Relaxed point defects in CuScO2 (P63/mmc)

Each is one defect in a periodic cell, named by the atoms that it adds and removes. Nearby atoms may have rearranged, and its site needn't be the most stable one. Unless it was free, the lattice is the bulk crystal's, which may come from another functional.

Mg in place of one Sc atom (Cu38MgO76Sc37, charge -1), relaxed in r2SCAN:
152
Lattice="-3.2162 -5.5706 11.351 -11.2568 -8.356 0 1.6081 -13.9266 0" pbc="T T T"
Sc -9.649 -16.718 0.003
Sc -6.436 -16.719 0
Sc -3.209 -16.71 0.004
Sc -8.043 -13.919 0.001
Sc -4.815 -13.927 0
Sc -1.555 -13.926 0
Sc 0.026 -11.187 -0.001
Sc -9.674 -11.096 0
Sc -6.436 -11.137 0.004
Sc -8.092 -8.355 0
Sc -4.832 -8.355 0
Sc -1.604 -8.364 -0.001
Sc -3.211 -5.563 0
Sc -1.581 -2.74 0.001
Mg 0.001 0 0.001
O -9.647 -20.435 1.014
O -8.041 -17.64 1.014
O -4.826 -17.641 1.02
O -9.647 -14.853 1.02
O -6.431 -14.855 1.018
O -3.215 -14.857 1.015
O 0.009 -14.849 1.014
O -8.037 -12.069 1.016
O -4.821 -12.071 1.02
O -1.614 -12.066 1.019
O -9.657 -9.279 1.013
O -6.431 -9.285 1.016
O -3.217 -9.284 1.018
O 0.001 -9.285 1.014
O -8.033 -6.495 1.019
O -4.823 -6.498 1.019
O -1.607 -6.501 1.019
O -3.215 -3.714 1.018
O 0.001 -3.721 1.021
Cu -9.648 -20.419 2.827
Cu -6.432 -20.425 2.838
Cu -8.044 -17.646 2.834
Cu -4.826 -17.642 2.84
Cu -9.648 -14.853 2.839
Cu -6.432 -14.854 2.837
Cu -3.21 -14.856 2.834
Cu -0.003 -14.857 2.827
Cu -11.256 -12.069 2.84
Cu -8.041 -12.064 2.836
Cu -4.821 -12.069 2.84
Cu -1.608 -12.069 2.839
Cu -9.646 -9.286 2.826
Cu -6.437 -9.285 2.835
Cu -3.217 -9.285 2.838
Cu 0.004 -9.291 2.833
Cu -4.824 -6.498 2.84
Cu -1.607 -6.498 2.839
Cu -3.212 -3.71 2.838
O -9.648 -20.424 4.656
O -6.431 -20.424 4.661
O -11.257 -17.64 4.658
O -8.041 -17.639 4.658
O -4.824 -17.641 4.663
O -9.648 -14.853 4.662
O -6.433 -14.855 4.661
O -3.217 -14.856 4.658
O 0.001 -14.856 4.656
O -11.255 -12.07 4.663
O -8.038 -12.069 4.66
O -4.821 -12.07 4.663
O -1.608 -12.069 4.662
O -9.646 -9.285 4.655
O -6.429 -9.285 4.659
O -3.215 -9.285 4.662
O -4.823 -6.498 4.664
O -1.608 -6.498 4.663
O -3.217 -3.716 4.662
Sc -9.648 -22.284 5.663
Sc -11.256 -19.498 5.672
Sc -8.041 -19.497 5.672
Sc -4.824 -19.498 5.681
Sc -9.65 -16.712 5.672
Sc -6.434 -16.713 5.676
Sc -3.215 -16.714 5.678
Sc -11.258 -13.924 5.682
Sc -8.041 -13.924 5.676
Sc -4.823 -13.929 5.675
Sc -1.606 -13.929 5.669
Sc -9.649 -11.139 5.673
Sc -6.43 -11.14 5.675
Sc -3.214 -11.141 5.679
Sc -8.04 -8.356 5.669
Sc -4.823 -8.356 5.679
Sc -1.608 -8.356 5.679
Sc -3.216 -5.569 5.687
Sc -1.608 -2.785 5.675
O -9.647 -24.137 6.688
O -11.256 -21.355 6.687
O -8.041 -21.355 6.687
O -9.649 -18.568 6.689
O -6.435 -18.568 6.692
O -3.218 -18.568 6.695
O -11.255 -15.784 6.69
O -8.042 -15.783 6.688
O -4.826 -15.784 6.691
O -1.608 -15.783 6.688
O -12.864 -12.997 6.695
O -9.647 -12.996 6.692
O -6.431 -12.998 6.69
O -3.216 -13 6.689
O -8.039 -10.212 6.688
O -4.823 -10.214 6.693
O -1.607 -10.213 6.693
O -6.433 -7.429 6.69
O -3.216 -7.429 6.694
Cu -9.652 -24.143 8.513
Cu -11.256 -21.355 8.511
Cu -8.04 -21.355 8.511
Cu -12.867 -18.562 8.517
Cu -9.646 -18.568 8.513
Cu -6.426 -18.568 8.516
Cu -3.219 -18.567 8.524
Cu -11.256 -15.783 8.513
Cu -8.042 -15.784 8.511
Cu -4.823 -15.789 8.515
Cu -1.607 -15.784 8.511
Cu -12.859 -12.997 8.523
Cu -9.654 -12.997 8.517
Cu -6.431 -12.999 8.514
Cu -3.215 -13 8.512
Cu -8.038 -10.211 8.511
Cu -4.819 -10.207 8.517
Cu -6.431 -7.427 8.513
Cu -3.216 -7.434 8.523
O -12.865 -24.132 10.331
O -9.648 -24.139 10.333
O -11.256 -21.352 10.332
O -8.04 -21.355 10.332
O -4.83 -21.358 10.333
O -12.864 -18.569 10.336
O -9.646 -18.569 10.333
O -6.432 -18.568 10.335
O -3.207 -18.574 10.337
O -11.249 -15.787 10.332
O -8.042 -15.781 10.331
O -4.826 -15.784 10.335
O -12.872 -13.003 10.336
O -9.648 -12.996 10.336
O -6.432 -12.998 10.333
O -3.217 -13 10.332
O -8.037 -10.212 10.331
O -4.822 -10.213 10.337
O -3.216 -7.419 10.336
Sc -11.282 -25.113 11.349
Sc -6.427 -16.716 11.347
Sc -9.654 -11.143 11.347
Sc -3.214 -11.135 11.348

One O vacancy (Cu18O35Sc18, charge +2), loosely relaxed in HSE06:
71
Lattice="9.6486 0 0 4.8243 8.356 0 0 0 11.351" pbc="T T T"
Sc 9.644 5.575 0.001
Sc 12.865 5.576 0.045
Sc 8.039 8.348 0.023
Sc 11.251 8.348 0.019
Sc 4.825 2.769 0.081
Sc 6.433 5.57 0.06
O 3.151 1.887 0.999
O 6.486 1.88 0.993
O 4.819 4.641 1.029
O 8.035 4.576 0.989
O 11.267 4.587 0.991
O 6.377 7.444 0.987
O 9.646 7.416 1.024
O 12.913 7.445 0.986
Cu 3.1 1.89 2.835
Cu 6.486 1.854 2.83
Cu 4.814 4.644 2.849
Cu 8.049 4.575 2.816
Cu 11.32 4.653 2.815
Cu 6.412 7.424 2.821
Cu 12.875 7.412 2.823
Cu 9.656 7.42 2.856
Cu 9.853 2.759 3.058
O 8.059 4.613 4.635
O 11.25 4.617 4.635
O 6.443 7.416 4.642
O 12.855 7.414 4.645
O 3.192 1.836 4.657
O 6.444 1.83 4.653
O 9.65 1.836 4.663
O 4.824 4.624 4.655
O 9.649 7.406 4.676
Sc 4.824 2.758 5.646
Sc 4.826 8.345 5.643
Sc 1.614 2.755 5.738
Sc 8.042 2.756 5.697
Sc 3.218 5.56 5.662
Sc 6.437 5.556 5.653
Sc 9.649 5.558 5.699
Sc 8.042 8.337 5.689
Sc 11.256 8.338 5.693
O 1.606 0.9 6.717
O 4.823 0.92 6.703
O 8.048 0.904 6.708
O 3.228 3.704 6.67
O 6.428 3.7 6.66
O 9.649 3.703 6.719
O 4.83 6.484 6.652
O 8.036 6.473 6.698
O 11.264 6.473 6.701
Cu 1.555 0.929 8.542
Cu 4.817 0.926 8.536
Cu 8.087 0.933 8.534
Cu 3.276 3.729 8.479
Cu 6.378 3.728 8.472
Cu 9.644 3.654 8.544
Cu 4.832 6.444 8.464
Cu 8.03 6.48 8.529
Cu 11.259 6.48 8.529
O 3.292 3.746 10.308
O 6.353 3.748 10.305
O 4.828 6.415 10.296
O 4.817 0.936 10.381
O 1.543 0.958 10.396
O 8.099 0.955 10.39
O 9.647 3.636 10.399
O 8.029 6.486 10.373
O 11.262 6.486 10.37
Sc 1.755 2.861 11.143
Sc 7.885 2.859 11.143
Sc 4.821 8.178 11.155

One O vacancy (Cu18O35Sc18, charge +1, atomic moments summing to 0.5 μB), loosely relaxed in HSE06:
71
Lattice="9.6486 0 0 4.8243 8.356 0 0 0 11.351" pbc="T T T"
Sc 3.224 0.008 0.009
Sc 6.433 0.008 0.01
Sc 4.829 2.789 0.029
Sc 6.443 5.583 0.032
Sc 9.654 5.586 0.004
Sc 12.865 5.583 0.028
O 3.212 1.877 1.001
O 6.447 1.877 1.002
O 8.039 4.638 0.998
O 11.267 4.641 0.999
O 4.829 4.652 1.007
O 6.418 7.44 0.998
O 9.653 7.436 1.02
O 12.886 7.441 0.999
Cu 9.71 2.03 2.728
Cu 3.133 1.87 2.833
Cu 6.498 1.86 2.834
Cu 11.212 4.545 2.829
Cu 4.824 4.644 2.833
Cu 8.09 4.554 2.829
Cu 6.404 7.477 2.83
Cu 12.889 7.468 2.831
Cu 9.656 7.431 2.852
O 9.649 1.85 4.635
O 4.823 4.631 4.649
O 3.202 1.842 4.658
O 6.442 1.84 4.659
O 8.053 4.621 4.654
O 11.243 4.62 4.655
O 6.433 7.429 4.654
O 9.647 7.416 4.676
O 12.86 7.428 4.655
Sc 9.648 0.004 5.662
Sc 4.823 2.772 5.661
Sc 8.052 2.767 5.675
Sc 11.244 2.767 5.683
Sc 3.213 5.562 5.66
Sc 6.434 5.561 5.66
Sc 9.648 5.557 5.689
Sc 8.037 8.347 5.688
Sc 11.258 8.347 5.688
O 1.604 0.917 6.713
O 4.823 0.924 6.696
O 8.044 0.918 6.711
O 3.218 3.707 6.672
O 6.431 3.705 6.67
O 9.647 3.703 6.716
O 4.825 6.49 6.666
O 8.036 6.486 6.693
O 11.261 6.486 6.694
Cu 4.825 0.932 8.523
Cu 1.56 0.953 8.544
Cu 8.089 0.953 8.543
Cu 3.23 3.721 8.491
Cu 6.422 3.72 8.49
Cu 9.649 3.661 8.545
Cu 4.826 6.488 8.485
Cu 8.032 6.493 8.52
Cu 11.266 6.493 8.521
O 3.242 3.735 10.326
O 6.416 3.734 10.325
O 4.829 6.483 10.321
O 4.828 0.944 10.357
O 1.558 0.971 10.398
O 8.099 0.969 10.397
O 9.654 3.662 10.396
O 8.039 6.506 10.355
O 11.268 6.506 10.355
Sc 1.703 2.848 11.277
Sc 7.953 2.849 11.272
Sc 4.829 8.254 11.264

One O vacancy (Cu18O35Sc18), relaxed in HSE06:
71
Lattice="9.6486 0 0 4.8243 8.356 0 0 0 11.351" pbc="T T T"
Sc 3.22 0 0.003
Sc 6.434 0 0.006
Sc 1.653 2.81 0.041
Sc 8.001 2.812 0.037
Sc 9.651 5.572 0.004
Sc 4.829 8.309 0.036
O 3.243 1.856 1.004
O 6.412 1.858 1.005
O 4.828 4.642 0.993
O 8.03 4.66 1.004
O 11.271 4.664 1.004
O 6.444 7.406 1.003
O 9.649 7.427 1.008
O 12.857 7.406 1.004
Cu 9.653 1.853 2.532
Cu 3.157 1.846 2.834
Cu 6.493 1.848 2.835
Cu 4.826 4.643 2.827
Cu 8.087 4.588 2.837
Cu 11.22 4.596 2.835
Cu 9.654 7.43 2.843
Cu 6.405 7.496 2.835
Cu 12.892 7.487 2.835
O 9.65 1.858 4.606
O 3.21 1.85 4.664
O 6.442 1.849 4.665
O 4.826 4.644 4.653
O 8.053 4.641 4.666
O 11.248 4.641 4.665
O 6.437 7.439 4.665
O 9.651 7.429 4.675
O 12.863 7.44 4.664
Sc 9.65 0.029 5.646
Sc 8.066 2.773 5.645
Sc 11.235 2.774 5.646
Sc 3.212 0.004 5.684
Sc 6.441 0.005 5.685
Sc 4.826 2.789 5.662
Sc 3.22 5.571 5.663
Sc 6.431 5.571 5.664
Sc 9.651 5.565 5.684
O 1.602 0.935 6.711
O 4.825 0.936 6.684
O 8.05 0.935 6.712
O 3.216 3.714 6.675
O 6.436 3.714 6.675
O 9.65 3.706 6.712
O 4.826 6.503 6.677
O 8.037 6.498 6.685
O 11.264 6.498 6.686
Cu 4.828 0.931 8.508
Cu 3.204 3.703 8.503
Cu 6.451 3.702 8.502
Cu 4.825 6.523 8.505
Cu 8.038 6.497 8.509
Cu 11.263 6.498 8.51
Cu 1.552 0.966 8.552
Cu 8.1 0.965 8.552
Cu 9.653 3.65 8.552
O 4.827 0.922 10.333
O 3.208 3.706 10.338
O 6.444 3.704 10.336
O 4.824 6.511 10.338
O 8.047 6.501 10.334
O 11.255 6.502 10.335
O 1.557 0.962 10.408
O 8.095 0.959 10.408
O 9.652 3.652 10.408
Sc 4.827 2.783 11.335
Sc 3.217 5.571 11.337
Sc 6.438 5.572 11.342

One O vacancy (Cu18O35Sc18, charge -1, atomic moments summing to 0.7 μB), relaxed in HSE06:
71
Lattice="9.6486 0 0 4.8243 8.356 0 0 0 11.351" pbc="T T T"
Sc 3.203 0.005 0.027
Sc 4.813 8.318 0.044
Sc 1.632 2.812 0.056
Sc 7.984 2.821 0.176
O 6.333 1.828 0.984
O 3.233 1.865 1.012
O 4.814 4.644 0.989
O 8.012 4.745 0.983
O 11.256 4.674 1.016
O 6.428 7.406 1.005
O 9.642 7.429 1.013
O 12.838 7.406 1.015
Cu 9.49 1.929 2.512
Cu 3.15 1.836 2.839
Cu 6.831 1.98 2.822
Cu 8.166 4.169 2.821
Cu 4.819 4.631 2.819
Cu 11.211 4.614 2.844
Cu 9.655 7.432 2.846
Cu 12.88 7.479 2.843
Cu 6.386 7.554 2.835
O 4.83 4.639 4.647
O 6.418 1.824 4.678
O 9.699 1.828 4.66
O 3.213 1.854 4.666
O 11.251 4.635 4.673
O 8.064 4.679 4.672
O 6.433 7.444 4.665
O 9.66 7.425 4.675
O 12.87 7.44 4.672
Sc 8.067 2.777 5.56
Sc 3.218 0.003 5.668
Sc 6.444 0.013 5.695
Sc 9.66 0.028 5.678
Sc 4.843 2.78 5.664
Sc 11.241 2.767 5.676
Sc 3.225 5.569 5.667
Sc 6.451 5.565 5.651
Sc 9.646 5.561 5.693
O 1.628 0.924 6.734
O 4.819 0.929 6.689
O 8.052 0.943 6.72
O 3.23 3.718 6.681
O 6.446 3.714 6.668
O 9.648 3.703 6.72
O 4.833 6.489 6.679
O 8.039 6.51 6.685
O 11.273 6.495 6.691
Cu 4.799 0.918 8.507
Cu 3.196 3.711 8.505
Cu 6.461 3.697 8.502
Cu 4.814 6.51 8.502
Cu 8.032 6.525 8.503
Cu 11.262 6.497 8.512
Cu 1.577 0.947 8.569
Cu 8.082 0.981 8.568
Cu 9.627 3.65 8.568
O 4.795 0.916 10.326
O 3.182 3.715 10.336
O 6.432 3.71 10.34
O 4.799 6.517 10.332
O 8.035 6.531 10.323
O 11.248 6.503 10.333
O 1.553 0.963 10.417
O 8.086 0.973 10.427
O 9.634 3.648 10.429
Sc 6.421 0.015 11.349
Sc 4.821 2.785 11.323
Sc 6.432 5.573 11.329
Sc 9.625 5.572 11.349
Sc 12.853 5.576 11.342

One O vacancy (Cu18O35Sc18, charge -2), relaxed in HSE06:
71
Lattice="9.6486 0 0 4.8243 8.356 0 0 0 11.351" pbc="T T T"
Sc 3.221 5.562 0.012
Sc 1.676 2.79 0.08
Sc 4.854 8.284 0.086
Sc 8.046 8.344 0.065
Sc 7.974 2.822 0.212
O 6.323 1.796 0.974
O 3.289 1.86 0.984
O 4.837 4.628 0.975
O 11.27 4.658 1.031
O 8.032 4.766 0.97
O 6.469 7.345 0.981
O 9.672 7.41 1.018
O 12.851 7.394 1.029
Cu 9.611 1.878 2.576
Cu 2.604 1.852 2.813
Cu 7.115 1.949 2.813
Cu 8.317 4.003 2.811
Cu 4.816 4.636 2.8
Cu 9.692 7.412 2.847
Cu 6.091 8.045 2.802
Cu 11.176 4.507 2.857
Cu 12.947 7.571 2.855
O 4.809 4.651 4.622
O 6.368 1.797 4.657
O 9.719 1.824 4.745
O 3.171 1.877 4.666
O 11.235 4.627 4.687
O 8.063 4.734 4.652
O 9.656 7.428 4.672
O 6.402 7.46 4.653
O 12.866 7.456 4.685
Sc 8.047 2.789 5.454
Sc 3.191 0.017 5.605
Sc 4.826 2.773 5.623
Sc 6.447 5.586 5.612
Sc 6.43 0.031 5.712
Sc 9.655 0.031 5.721
Sc 11.233 2.773 5.74
Sc 9.625 5.565 5.705
Sc 12.862 5.576 5.655
O 6.435 3.72 6.63
O 4.792 0.934 6.676
O 8.025 0.954 6.736
O 3.237 3.736 6.691
O 9.619 3.724 6.739
O 4.82 6.478 6.686
O 8.022 6.53 6.671
O 11.267 6.497 6.694
O 1.638 0.912 6.771
Cu 4.787 0.905 8.491
Cu 3.211 3.727 8.511
Cu 6.48 3.684 8.469
Cu 4.807 6.498 8.507
Cu 8.043 6.539 8.484
Cu 11.276 6.488 8.513
Cu 1.587 0.936 8.599
Cu 8.1 1.008 8.585
Cu 9.603 3.619 8.585
O 4.812 0.882 10.304
O 3.187 3.714 10.337
O 6.463 3.687 10.314
O 4.799 6.513 10.334
O 8.074 6.526 10.295
O 11.275 6.484 10.333
O 1.557 0.953 10.443
O 8.132 0.977 10.453
O 9.648 3.604 10.451
Sc 6.44 0.013 11.337
Sc 4.842 2.754 11.317
Sc 6.465 5.568 11.31
Sc 9.637 5.553 11.34

One O vacancy (Cu18O35Sc18, charge -3, atomic moments summing to 0.7 μB), loosely relaxed in HSE06:
71
Lattice="9.6486 0 0 4.8243 8.356 0 0 0 11.351" pbc="T T T"
Sc 6.45 0.006 0.004
Sc 9.648 5.554 0.004
Sc 8.043 8.348 0.053
Sc 1.683 2.806 0.156
Sc 7.968 2.826 0.212
Sc 4.841 8.266 0.154
O 3.322 1.842 0.979
O 6.317 1.811 0.968
O 4.835 4.632 0.964
O 11.283 4.713 0.995
O 8.019 4.767 0.96
O 6.5 7.329 0.974
O 9.667 7.415 1.016
O 12.812 7.359 0.995
Cu 9.627 1.876 2.567
Cu 2.515 1.887 2.817
Cu 7.143 1.921 2.814
Cu 8.363 4 2.809
Cu 10.993 4.17 2.835
Cu 4.832 4.63 2.789
Cu 9.673 7.425 2.844
Cu 13.166 7.934 2.829
Cu 6.046 8.068 2.804
O 4.818 4.649 4.612
O 6.381 1.816 4.667
O 3.196 1.863 4.68
O 11.235 4.636 4.693
O 8.058 4.719 4.66
O 6.435 7.445 4.664
O 9.653 7.433 4.67
O 12.853 7.45 4.687
O 9.699 1.848 4.81
Sc 8.046 2.794 5.506
Sc 3.195 0.02 5.633
Sc 4.823 2.777 5.625
Sc 6.448 5.588 5.617
Sc 12.855 5.583 5.619
Sc 6.445 0.026 5.694
Sc 9.657 0.021 5.677
Sc 11.247 2.779 5.724
Sc 9.639 5.56 5.686
O 6.43 3.724 6.65
O 4.809 0.934 6.681
O 3.242 3.743 6.696
O 4.821 6.479 6.681
O 8.032 6.519 6.676
O 11.264 6.501 6.684
O 1.636 0.911 6.789
O 8.025 0.943 6.755
O 9.628 3.737 6.765
Cu 4.798 0.904 8.492
Cu 3.2 3.714 8.516
Cu 6.482 3.684 8.483
Cu 4.815 6.517 8.503
Cu 8.051 6.533 8.485
Cu 11.262 6.499 8.498
Cu 1.552 0.954 8.625
Cu 8.118 1.002 8.607
Cu 9.615 3.612 8.612
O 4.818 0.881 10.299
O 3.188 3.701 10.341
O 6.466 3.686 10.32
O 4.815 6.52 10.331
O 8.077 6.522 10.29
O 11.251 6.5 10.307
O 1.532 0.968 10.482
O 8.145 0.983 10.479
O 9.65 3.592 10.481
Sc 4.836 2.752 11.315
Sc 6.464 5.575 11.302
Sc 12.856 5.575 11.346

One O vacancy (Cu18O35Sc18, charge -4), relaxed in HSE06:
71
Lattice="9.6486 0 0 4.8243 8.356 0 0 0 11.351" pbc="T T T"
Sc 3.208 0.002 0.03
Sc 6.449 0.004 0.026
Sc 9.651 5.554 0.015
Sc 1.691 2.826 0.221
Sc 7.964 2.828 0.225
Sc 4.828 8.255 0.205
O 3.347 1.821 0.975
O 6.304 1.821 0.973
O 4.825 4.634 0.953
O 8.009 4.772 0.971
O 11.293 4.768 0.966
O 6.524 7.324 0.976
O 12.78 7.323 0.972
O 9.652 7.421 1.013
Cu 9.649 1.862 2.535
Cu 2.479 1.895 2.813
Cu 7.175 1.893 2.815
Cu 8.384 3.979 2.812
Cu 10.916 3.981 2.81
Cu 4.821 4.632 2.779
Cu 9.659 7.432 2.84
Cu 6.034 8.06 2.808
Cu 13.261 8.061 2.806
O 4.824 4.643 4.604
O 3.25 1.829 4.667
O 6.4 1.829 4.668
O 8.056 4.699 4.658
O 11.244 4.696 4.661
O 6.475 7.426 4.659
O 9.651 7.434 4.664
O 12.827 7.426 4.664
O 9.651 1.853 4.832
Sc 9.653 0.009 5.592
Sc 4.826 2.772 5.62
Sc 8.048 2.793 5.561
Sc 11.256 2.791 5.566
Sc 6.452 5.588 5.604
Sc 12.85 5.588 5.605
Sc 3.203 0.016 5.662
Sc 6.453 0.017 5.667
Sc 9.651 5.558 5.667
O 4.827 0.934 6.683
O 3.227 3.729 6.662
O 6.425 3.731 6.661
O 4.828 6.487 6.663
O 8.038 6.503 6.676
O 11.262 6.503 6.679
O 1.636 0.921 6.762
O 8.021 0.922 6.762
O 9.651 3.746 6.757
Cu 4.82 0.898 8.489
Cu 3.163 3.683 8.487
Cu 6.486 3.686 8.487
Cu 4.826 6.547 8.487
Cu 8.055 6.521 8.482
Cu 11.242 6.518 8.484
Cu 1.523 0.988 8.614
Cu 8.134 0.986 8.615
Cu 9.651 3.593 8.609
O 4.825 0.88 10.293
O 3.188 3.689 10.317
O 6.468 3.688 10.318
O 4.827 6.527 10.316
O 8.072 6.518 10.285
O 11.227 6.52 10.288
O 1.51 0.983 10.491
O 8.146 0.984 10.491
O 9.652 3.589 10.488
Sc 4.827 2.754 11.309
Sc 6.458 5.577 11.305
Sc 12.846 5.576 11.308
